Relaxed structures from a DFT study of the gas-phase ligand exchange ScBr3 + SiH3N(CH3)2 → Sc(N(CH3)2)Br2 + SiH3Br

They can include metastable forms and fragments. Learned potentials proposed many of the starting structures.

A free molecule (2 Br, 2 C, 6 H, 1 N and 1 Sc atoms, singlet), relaxed in ωB97X-D3(BJ):
12
pbc="F F F"
Sc -0.655 -0.418 1.739
Br -1.94 1.334 2.893
Br -0.158 -2.665 2.606
C -0.194 1.293 -0.666
H -0.751 1.181 -1.614
H 0.771 1.782 -0.898
H -0.769 1.969 -0.012
N 0.011 0.005 -0.019
C 0.767 -0.929 -0.84
H 0.249 -1.132 -1.796
H 0.898 -1.889 -0.315
H 1.771 -0.531 -1.079

The reactants' complex (3 Br, 2 C, 9 H, 1 N, 1 Sc and 1 Si atoms, singlet), relaxed in ωB97X-D3(BJ):
17
pbc="F F F"
Sc -0.781 0.519 1.802
Br -0.166 -1.368 3.229
Br 0.315 2.644 2.334
Br -3.107 0.575 1.043
C 0.048 1.214 -1.043
H -0.995 1.545 -1.137
H 0.446 0.979 -2.046
H 0.64 2.03 -0.606
N 0.113 0.02 -0.16
C 1.525 -0.348 0.118
H 2.008 0.443 0.713
H 1.56 -1.285 0.692
H 2.085 -0.478 -0.823
Si -0.778 -1.363 -0.885
H -1.15 -2.28 0.211
H -1.937 -0.829 -1.623
H 0.176 -2.017 -1.818
